Relaxed structures: I4/mmm SnF4(001) on P63/mmc MoS2(0001)

5 cells of SnF4(001) on 9 of MoS2(0001), with [110] along [1-100]; the film is strained by −0.6% and −4.3% in the plane and +0.4% along its normal. The learned potential PET-MAD placed the film on the substrate, for up to three pairs of terminations. DFT then relaxed up to 6 Å on each side of the interface, with the rest of the substrate held and the rest of the film rigid, and the same atoms of each slab alone.

The interface (100 F, 36 Mo, 72 S and 25 Sn atoms), relaxed in r2SCAN+rVV10:
233
Lattice="0 5.4989 0 -14.2865 -2.7494 0 0 0 57.6" pbc="T T F"
S -12.7 -1.832 7.054
S -9.526 -1.832 7.054
S -11.113 0.918 7.054
S -7.938 0.918 7.054
S -4.763 0.918 7.054
S -1.589 0.918 7.054
S -6.351 3.667 7.054
S -3.176 3.667 7.054
S -0.001 3.667 7.054
Mo -11.114 -0.916 8.609
Mo -7.939 -0.916 8.609
Mo -4.764 -0.916 8.609
Mo -12.701 1.833 8.609
Mo -9.527 1.833 8.609
Mo -6.352 1.833 8.609
Mo -3.177 1.833 8.609
Mo -0.002 1.833 8.609
Mo -1.59 4.583 8.609
S -12.701 -1.831 10.165
S -9.526 -1.831 10.165
S -11.114 0.918 10.165
S -7.939 0.918 10.165
S -4.764 0.918 10.165
S -1.589 0.918 10.165
S -6.352 3.668 10.165
S -3.177 3.668 10.165
S -0.002 3.668 10.165
S -11.112 -0.916 13.215
S -7.937 -0.916 13.215
S -4.762 -0.916 13.215
S -12.699 1.833 13.215
S -9.524 1.833 13.215
S -6.349 1.833 13.215
S -3.175 1.833 13.215
S 0 1.833 13.215
S -1.587 4.582 13.215
Mo -12.699 -1.833 14.77
Mo -9.524 -1.833 14.77
Mo -11.112 0.916 14.77
Mo -7.937 0.916 14.77
Mo -4.762 0.916 14.77
Mo -1.587 0.916 14.77
Mo -6.349 3.666 14.77
Mo -3.175 3.666 14.77
Mo 0 3.666 14.77
S -11.112 -0.916 16.326
S -7.937 -0.916 16.326
S -4.762 -0.916 16.326
S -12.699 1.833 16.326
S -9.524 1.833 16.326
S -6.349 1.833 16.326
S -3.175 1.833 16.326
S 0 1.833 16.326
S -1.587 4.582 16.326
S -12.699 -1.833 19.416
S -9.524 -1.833 19.416
S -11.112 0.916 19.416
S -7.937 0.916 19.416
S -4.762 0.916 19.416
S -1.587 0.916 19.416
S -6.349 3.666 19.416
S -3.175 3.666 19.416
S 0 3.666 19.416
Mo -11.112 -0.916 20.972
Mo -7.937 -0.916 20.972
Mo -4.762 -0.916 20.972
Mo -12.699 1.833 20.972
Mo -9.524 1.833 20.972
Mo -6.349 1.833 20.972
Mo -3.175 1.833 20.972
Mo 0 1.833 20.972
Mo -1.587 4.582 20.972
S -12.699 -1.833 22.527
S -9.524 -1.833 22.527
S -11.112 0.916 22.527
S -7.937 0.916 22.527
S -4.762 0.916 22.527
S -1.587 0.916 22.527
S -6.349 3.666 22.527
S -3.175 3.666 22.527
S 0 3.666 22.527
S -14.282 -0.921 25.595
S -11.108 -0.926 25.59
S -7.933 -0.919 25.587
S -12.694 1.828 25.592
S -9.525 1.826 25.587
S -6.343 1.83 25.587
S -3.17 1.824 25.591
S -4.752 4.576 25.588
S -1.584 4.578 25.592
Mo -12.694 -1.839 27.147
Mo -14.282 0.914 27.146
Mo -11.108 0.907 27.145
Mo -7.934 0.915 27.139
Mo -4.76 0.909 27.143
Mo -1.583 0.91 27.147
Mo -9.518 3.658 27.143
Mo -6.344 3.665 27.139
Mo -3.169 3.657 27.146
S -14.282 -0.916 28.7
S -11.102 -0.93 28.699
S -7.929 -0.913 28.691
S -12.692 1.827 28.701
S -9.524 1.823 28.696
S -6.348 1.836 28.691
S -3.175 1.82 28.7
S -4.754 4.572 28.696
S -1.585 4.577 28.701
F -5.737 0.378 31.287
F -11.372 0.597 31.323
F -8.51 3.124 31.29
F -2.868 3.351 31.334
F -14.267 -2.532 31.357
F -10.233 -1.242 33.052
F -12.95 -0.797 33.056
F -7.446 -0.616 33.103
F -9.661 1.514 33.149
F -4.026 1.52 33.051
F -1.324 1.919 33.066
F -6.802 2.135 33.103
Sn -14.262 -2.313 33.23
Sn -11.363 0.427 33.199
Sn -5.72 0.433 33.17
Sn -8.529 3.18 33.172
Sn -2.882 3.176 33.207
F -4.573 4.275 33.158
F -12.675 1.95 33.261
F -1.534 4.667 33.276
F -14.26 -2.245 35.12
F -11.355 0.387 35.09
F -5.706 0.453 35.059
F -2.891 3.137 35.098
F -8.541 3.202 35.062
F -8.535 0.447 35.21
F -2.854 0.42 35.205
F -14.26 0.487 35.201
F -11.388 3.169 35.206
F -5.707 3.197 35.209
F -12.836 -0.934 37.099
F -9.978 -0.932 37.101
F -7.122 -0.934 37.099
Sn -14.263 0.443 37.103
Sn -8.548 0.443 37.103
Sn -2.833 0.443 37.103
F -12.835 1.818 37.101
F -9.979 1.815 37.099
F -7.12 1.818 37.101
F -4.265 1.815 37.099
F -1.406 1.818 37.101
Sn -11.405 3.192 37.103
Sn -5.691 3.192 37.103
F -4.263 4.567 37.101
F -1.407 4.565 37.099
F -14.266 -2.308 39.015
F -14.263 0.442 39.009
F -11.408 0.441 39.015
F -8.548 0.442 39.009
F -5.694 0.441 39.015
F -2.834 0.442 39.009
F -11.406 3.191 39.009
F -8.551 3.191 39.015
F -5.691 3.191 39.009
F -2.836 3.19 39.015
Sn -14.263 -2.306 40.922
F -12.835 -0.932 40.92
F -9.979 -0.934 40.919
F -7.12 -0.932 40.92
Sn -11.405 0.443 40.922
Sn -5.691 0.443 40.922
F -12.836 1.815 40.919
F -9.978 1.818 40.92
F -7.122 1.815 40.919
F -4.263 1.818 40.92
F -1.407 1.815 40.919
Sn -8.548 3.192 40.922
Sn -2.833 3.192 40.922
F -4.265 4.565 40.919
F -1.406 4.567 40.92
F -14.263 -2.308 42.829
F -14.266 0.441 42.835
F -11.406 0.442 42.829
F -8.551 0.441 42.835
F -5.691 0.442 42.829
F -2.836 0.441 42.835
F -11.408 3.19 42.835
F -8.548 3.191 42.829
F -5.694 3.191 42.835
F -2.834 3.191 42.829
F -12.836 -0.934 44.739
F -9.978 -0.932 44.74
F -7.122 -0.934 44.739
Sn -14.263 0.443 44.742
Sn -8.548 0.443 44.742
Sn -2.833 0.443 44.742
F -12.835 1.818 44.74
F -9.979 1.815 44.739
F -7.12 1.818 44.74
F -4.265 1.815 44.739
F -1.406 1.818 44.74
Sn -11.405 3.192 44.742
Sn -5.691 3.192 44.742
F -4.263 4.567 44.74
F -1.407 4.565 44.739
F -14.259 0.444 46.64
F -8.544 0.444 46.64
F -2.829 0.444 46.64
F -11.401 3.194 46.64
F -5.687 3.194 46.64
F -14.261 -2.308 46.76
F -11.403 0.442 46.76
F -5.689 0.442 46.76
F -8.546 3.191 46.76
F -2.831 3.191 46.76
Sn -14.261 -2.314 48.657
F -12.839 -0.932 48.678
F -9.972 -0.933 48.67
F -7.125 -0.932 48.678
Sn -11.404 0.436 48.657
Sn -5.689 0.436 48.657
F -12.829 1.816 48.67
F -9.982 1.817 48.678
F -7.114 1.816 48.67
F -4.267 1.817 48.678
F -1.4 1.816 48.67
Sn -8.547 3.185 48.657
Sn -2.832 3.185 48.657
F -4.257 4.566 48.67
F -1.41 4.566 48.678
F -14.273 -2.32 50.537
F -11.415 0.43 50.537
F -5.701 0.43 50.537
F -8.558 3.179 50.537
F -2.843 3.179 50.537

The strained slab of I4/mmm SnF4(001) alone (100 F and 25 Sn atoms), relaxed in r2SCAN+rVV10:
125
Lattice="0 5.4989 0 -14.2865 -2.7494 0 0 0 33.6" pbc="T T F"
F -5.713 0.402 7.155
F -11.388 0.545 7.229
F -8.503 3.136 7.161
F -2.864 3.266 7.204
F -14.26 -2.485 7.272
F -10.218 -1.252 8.98
F -7.449 -0.602 8.992
Sn -5.706 0.424 9.028
F -9.651 1.508 9.048
F -3.979 1.468 8.976
F -1.264 1.978 9.027
F -6.771 2.144 8.999
Sn -8.511 3.175 9.033
F -4.602 4.23 9.029
Sn -14.272 -2.323 9.139
F -12.903 -0.855 9.054
Sn -11.352 0.415 9.098
Sn -2.883 3.164 9.074
F -1.606 4.723 9.144
F -12.719 1.893 9.188
F -5.701 0.438 10.919
F -8.518 3.19 10.924
F -11.321 0.401 10.989
F 0.001 0.462 11.031
F -2.903 3.153 10.966
F -8.528 0.438 11.175
F -2.842 0.425 11.173
F -14.259 0.468 11.167
F -11.398 3.168 11.171
F -5.701 3.188 11.175
F -12.833 -0.937 13.058
F -9.975 -0.934 13.059
F -7.119 -0.937 13.058
Sn -14.259 0.44 13.062
Sn -8.545 0.44 13.062
Sn -2.83 0.44 13.062
F -12.832 1.815 13.059
F -9.976 1.813 13.058
F -7.117 1.815 13.059
F -4.261 1.813 13.058
F -1.403 1.815 13.059
Sn -11.402 3.19 13.062
Sn -5.687 3.19 13.062
F -4.26 4.565 13.059
F -1.404 4.562 13.058
F -14.262 -2.311 14.974
F -14.26 0.439 14.968
F -11.405 0.438 14.974
F -8.545 0.439 14.968
F -5.69 0.438 14.974
F -2.83 0.439 14.968
F -11.402 3.188 14.968
F -8.548 3.188 14.974
F -5.688 3.188 14.968
F -2.833 3.188 14.974
Sn -14.259 -2.309 16.881
F -12.832 -0.934 16.879
F -9.976 -0.937 16.878
F -7.117 -0.934 16.879
Sn -11.402 0.44 16.881
Sn -5.687 0.44 16.881
F -12.833 1.813 16.878
F -9.975 1.815 16.879
F -7.119 1.813 16.878
F -4.26 1.815 16.879
F -1.404 1.813 16.878
Sn -8.545 3.19 16.881
Sn -2.83 3.19 16.881
F -4.261 4.562 16.878
F -1.403 4.565 16.879
F -14.26 -2.31 18.788
F -14.262 0.438 18.793
F -11.402 0.439 18.788
F -8.548 0.438 18.793
F -5.688 0.439 18.788
F -2.833 0.438 18.793
F -11.405 3.188 18.793
F -8.545 3.188 18.788
F -5.69 3.188 18.793
F -2.83 3.188 18.788
F -12.833 -0.937 20.698
F -9.975 -0.934 20.699
F -7.119 -0.937 20.698
Sn -14.259 0.44 20.701
Sn -8.545 0.44 20.701
Sn -2.83 0.44 20.701
F -12.832 1.815 20.699
F -9.976 1.813 20.698
F -7.117 1.815 20.699
F -4.261 1.813 20.698
F -1.403 1.815 20.699
Sn -11.402 3.19 20.701
Sn -5.687 3.19 20.701
F -4.26 4.565 20.699
F -1.404 4.562 20.698
F -14.255 0.442 22.599
F -8.541 0.442 22.599
F -2.826 0.442 22.599
F -11.398 3.191 22.599
F -5.684 3.191 22.599
F -14.257 -2.31 22.719
F -11.4 0.439 22.719
F -5.686 0.439 22.719
F -8.543 3.189 22.719
F -2.828 3.189 22.719
Sn -14.258 -2.317 24.615
F -12.836 -0.935 24.637
F -9.968 -0.936 24.629
F -7.122 -0.935 24.637
Sn -11.401 0.433 24.615
Sn -5.686 0.433 24.615
F -12.826 1.813 24.629
F -9.979 1.814 24.637
F -7.111 1.813 24.629
F -4.264 1.814 24.637
F -1.396 1.813 24.629
Sn -8.544 3.182 24.615
Sn -2.829 3.182 24.615
F -4.254 4.563 24.629
F -1.407 4.564 24.637
F -14.269 -2.322 26.496
F -11.412 0.427 26.496
F -5.697 0.427 26.496
F -8.555 3.176 26.496
F -2.84 3.176 26.496
